Relaxed structures: F-43m CdSe(110) on I4/mmm Bi2O2Te(103)

4 cells of CdSe(110) on 3 of Bi2O2Te(103), with [1-11] along [3-3-1]; the film is strained by +0.8% and −2.3% in the plane and +1.1% along its normal. The learned potential PET-MAD placed the film on the substrate, for up to three pairs of terminations. DFT then relaxed up to 6 Å on each side of the interface, with the rest of the substrate held and the rest of the film rigid, and the same atoms of each slab alone.

The interface (48 Bi, 44 Cd, 48 O, 44 Se and 24 Te atoms), relaxed in r2SCAN+rVV10:
208
Lattice="-5.9695 -8.714 0 5.9695 -8.714 0 0 0 60.48" pbc="T T F"
O -2.002 -10.822 7.408
O 1.978 -10.822 7.408
O -0.012 -2.108 7.408
Bi -2 -13.008 7.925
Bi 1.98 -13.008 7.925
Bi -0.01 -4.294 7.925
Te -0.007 -15.702 8.029
Te -1.997 -6.988 8.029
Te 1.983 -6.988 8.029
Bi -4.012 -9.978 8.183
Bi -0.033 -9.978 8.183
Bi 3.947 -9.978 8.183
O -0.009 -12.143 8.711
O -1.999 -3.429 8.711
O 1.98 -3.429 8.711
O -1.994 -13.392 10.124
O 1.986 -13.392 10.124
O -0.004 -4.678 10.124
Bi -3.977 -6.981 10.57
Bi 0.002 -6.981 10.57
Bi 3.982 -6.981 10.57
Te -1.982 -9.761 10.81
Te 1.998 -9.761 10.81
Te 0.008 -1.047 10.81
Bi -0.003 -12.592 11.064
Bi -1.993 -3.879 11.064
Bi 1.987 -3.879 11.064
O 0.002 -14.762 11.572
O -1.988 -6.049 11.572
O 1.992 -6.049 11.572
O -3.98 -7.472 12.993
O 0 -7.472 12.993
O 3.98 -7.472 12.993
Bi -3.98 -9.73 13.6
Bi 0 -9.73 13.6
Bi 3.98 -9.73 13.6
Te -1.99 -12.511 13.718
Te 1.99 -12.511 13.718
Te 0 -3.796 13.718
Bi 0 -15.291 13.835
Bi -1.99 -6.577 13.835
Bi 1.99 -6.577 13.835
O -1.99 -8.835 14.442
O 1.99 -8.835 14.442
O 0 -0.121 14.442
O -3.98 -10.198 15.892
O 0 -10.198 15.892
O 3.98 -10.198 15.892
Bi 0 -12.457 16.5
Bi -1.99 -3.743 16.5
Bi 1.99 -3.743 16.5
Te -3.98 -6.523 16.617
Te 0 -6.523 16.617
Te 3.98 -6.523 16.617
Bi -1.99 -9.303 16.734
Bi 1.99 -9.303 16.734
Bi 0 -0.589 16.734
O -1.99 -11.561 17.342
O 1.99 -11.561 17.342
O 0 -2.847 17.342
O 0 -12.925 18.791
O -1.99 -4.21 18.791
O 1.99 -4.21 18.791
Bi 0 -15.183 19.399
Bi -1.99 -6.469 19.399
Bi 1.99 -6.469 19.399
Te -3.98 -9.249 19.516
Te 0 -9.249 19.516
Te 3.98 -9.249 19.516
Bi -1.99 -12.029 19.633
Bi 1.99 -12.029 19.633
Bi 0 -3.315 19.633
O -1.99 -14.288 20.241
O 1.99 -14.288 20.241
O 0 -5.574 20.241
O 0 -15.651 21.69
O -1.99 -6.937 21.69
O 1.99 -6.937 21.69
Bi -1.99 -9.195 22.298
Bi 1.99 -9.195 22.298
Bi 0 -0.481 22.298
Te 0 -11.975 22.415
Te -1.99 -3.261 22.415
Te 1.99 -3.261 22.415
Bi -3.98 -6.042 22.532
Bi 0 -6.042 22.532
Bi 3.98 -6.042 22.532
O -3.98 -8.3 23.14
O 0 -8.3 23.14
O 3.98 -8.3 23.14
O -2.013 -9.676 24.575
O 1.981 -9.662 24.558
O 0.024 -0.933 24.593
Bi -0.014 -3.147 25.113
Bi 1.947 -11.992 25.209
Bi -2.018 -11.914 25.217
Te -1.975 -5.97 25.302
Te 2.064 -5.96 25.319
Bi -3.95 -8.766 25.39
Bi 3.885 -8.79 25.432
Bi 0.031 -8.767 25.488
Te 0.065 -14.712 25.567
O 3.942 -11.02 25.94
O -3.972 -11.022 25.994
O 0.006 -11.035 26.073
O -0.071 -3.57 27.333
O -1.994 -12.32 27.523
O 1.964 -12.345 27.513
Bi -0.179 -5.707 27.91
Te -1.945 -8.729 28.132
Te 1.93 -8.696 28.079
Bi 3.878 -11.441 28.223
Bi 3.49 -6.095 28.229
Bi -0.048 -11.509 28.294
Bi -3.942 -11.438 28.293
Bi 1.62 -14.763 28.447
Te -0.009 -17.403 28.572
O 1.767 -4.913 28.758
O -1.746 -4.778 29.064
O 0.006 -13.572 29.256
Cd -1.784 -8.911 30.995
Se -2.679 -11.388 31.082
Se 2.875 -11.05 31.073
Cd 4.628 -9.028 31.083
Se 3.301 -6.752 31.103
Se -3.358 -6.784 31.168
Cd -0.994 -13.473 31.28
Cd -1.873 -4.647 31.327
Se -0.043 -8.866 33.056
Cd 1.563 -6.763 33.099
Se 0.033 -4.617 33.135
Cd 1.678 -2.535 33.156
Cd 1.532 -10.966 33.312
Se 0.106 -0.402 33.296
Se 0.231 -13.263 33.528
Cd -4.514 -6.88 33.506
Se -2.921 -11.13 35.421
Se 3.062 -11.139 35.448
Cd -1.356 -8.99 35.362
Cd 4.54 -8.97 35.43
Se 2.993 -6.82 35.361
Cd -1.38 -4.59 35.377
Cd -1.519 -13.345 35.484
Se -2.829 -6.802 35.502
Se 0.066 -13.329 37.601
Cd 1.563 -11.151 37.602
Se 0.066 -8.972 37.601
Cd -4.407 -6.794 37.602
Cd 1.563 -6.794 37.602
Se 0.066 -4.615 37.601
Cd 1.563 -2.437 37.602
Se 0.066 -0.258 37.601
Cd -1.422 -13.329 39.787
Se -2.919 -11.151 39.786
Se 3.051 -11.151 39.786
Cd -1.422 -8.972 39.787
Cd 4.548 -8.972 39.787
Se -2.919 -6.794 39.786
Se 3.051 -6.794 39.786
Cd -1.422 -4.615 39.787
Se 0.066 -13.329 41.971
Cd 1.563 -11.151 41.972
Se 0.066 -8.972 41.971
Cd -4.407 -6.794 41.972
Cd 1.563 -6.794 41.972
Se 0.066 -4.615 41.971
Cd 1.563 -2.437 41.972
Se 0.066 -0.258 41.971
Cd -1.422 -13.329 44.158
Se -2.919 -11.151 44.156
Se 3.051 -11.151 44.156
Cd -1.422 -8.972 44.158
Cd 4.548 -8.972 44.158
Se -2.919 -6.794 44.156
Se 3.051 -6.794 44.156
Cd -1.422 -4.615 44.158
Se 0.066 -13.329 46.341
Cd 1.563 -11.151 46.343
Se 0.066 -8.972 46.341
Cd -4.407 -6.794 46.343
Cd 1.563 -6.794 46.343
Se 0.066 -4.615 46.341
Cd 1.563 -2.437 46.343
Se 0.066 -0.258 46.341
Cd -1.462 -13.324 48.474
Cd -1.462 -8.967 48.474
Cd 4.507 -8.967 48.474
Cd -1.462 -4.61 48.474
Se -2.964 -11.145 48.559
Se 3.005 -11.145 48.559
Se -2.964 -6.788 48.559
Se 3.005 -6.788 48.559
Se 0.054 -13.318 50.65
Se 0.054 -8.961 50.65
Se 0.054 -4.604 50.65
Se 0.054 -0.247 50.65
Cd 1.554 -11.139 50.816
Cd -4.415 -6.782 50.816
Cd 1.554 -6.782 50.816
Cd 1.554 -2.425 50.816
Cd -1.9 -13.314 52.358
Cd -1.9 -8.957 52.358
Cd 4.069 -8.957 52.358
Cd -1.9 -4.6 52.358
Se -3.096 -11.136 53.076
Se 2.873 -11.136 53.076
Se -3.096 -6.779 53.076
Se 2.873 -6.779 53.076

The strained slab of F-43m CdSe(110) alone (44 Cd and 44 Se atoms), relaxed in r2SCAN+rVV10:
88
Lattice="-5.9695 -8.714 0 5.9695 -8.714 0 0 0 35.84" pbc="T T F"
Se -3.093 -11.145 6.818
Se 2.875 -11.147 6.817
Se -3.095 -6.789 6.816
Se 2.878 -6.789 6.818
Cd -1.9 -13.322 7.534
Cd -1.901 -8.966 7.533
Cd 4.067 -8.968 7.535
Cd -1.902 -4.61 7.535
Cd 1.551 -11.148 9.076
Cd -4.418 -6.79 9.075
Cd 1.551 -6.792 9.075
Cd 1.554 -2.434 9.077
Se 0.051 -13.327 9.243
Se 0.051 -8.972 9.243
Se 0.051 -4.615 9.243
Se 0.052 -0.256 9.243
Se -2.962 -11.154 11.331
Se 3.005 -11.154 11.331
Se -2.964 -6.798 11.33
Se 3.006 -6.797 11.331
Cd -1.463 -13.333 11.417
Cd -1.463 -8.976 11.417
Cd 4.505 -8.976 11.417
Cd -1.464 -4.619 11.417
Se 0.067 -13.339 13.549
Se 0.067 -8.982 13.549
Se 0.067 -4.625 13.549
Se 0.067 -0.268 13.549
Cd 1.564 -11.16 13.55
Cd -4.405 -6.803 13.55
Cd 1.564 -6.803 13.55
Cd 1.564 -2.446 13.55
Cd -1.421 -13.339 15.735
Se -2.918 -11.16 15.734
Se 3.052 -11.16 15.734
Cd -1.421 -8.982 15.735
Cd 4.549 -8.982 15.735
Se -2.918 -6.803 15.734
Se 3.052 -6.803 15.734
Cd -1.421 -4.625 15.735
Se 0.067 -13.339 17.919
Cd 1.564 -11.16 17.92
Se 0.067 -8.982 17.919
Cd -4.405 -6.803 17.92
Cd 1.564 -6.803 17.92
Se 0.067 -4.625 17.919
Cd 1.564 -2.446 17.92
Se 0.067 -0.268 17.919
Cd -1.421 -13.339 20.105
Se -2.918 -11.16 20.104
Se 3.052 -11.16 20.104
Cd -1.421 -8.982 20.105
Cd 4.549 -8.982 20.105
Se -2.918 -6.803 20.104
Se 3.052 -6.803 20.104
Cd -1.421 -4.625 20.105
Se 0.067 -13.339 22.289
Cd 1.564 -11.16 22.291
Se 0.067 -8.982 22.289
Cd -4.405 -6.803 22.291
Cd 1.564 -6.803 22.291
Se 0.067 -4.625 22.289
Cd 1.564 -2.446 22.291
Se 0.067 -0.268 22.289
Cd -1.461 -13.334 24.422
Cd -1.461 -8.976 24.422
Cd 4.509 -8.976 24.422
Cd -1.461 -4.62 24.422
Se -2.963 -11.155 24.507
Se 3.006 -11.155 24.507
Se -2.963 -6.798 24.507
Se 3.006 -6.798 24.507
Se 0.055 -13.328 26.598
Se 0.055 -8.971 26.598
Se 0.055 -4.614 26.598
Se 0.055 -0.257 26.598
Cd 1.556 -11.149 26.764
Cd -4.414 -6.792 26.764
Cd 1.556 -6.792 26.764
Cd 1.556 -2.434 26.764
Cd -1.899 -13.323 28.306
Cd -1.899 -8.966 28.306
Cd 4.07 -8.966 28.306
Cd -1.899 -4.609 28.306
Se -3.095 -11.146 29.024
Se 2.874 -11.146 29.024
Se -3.095 -6.789 29.024
Se 2.874 -6.789 29.024
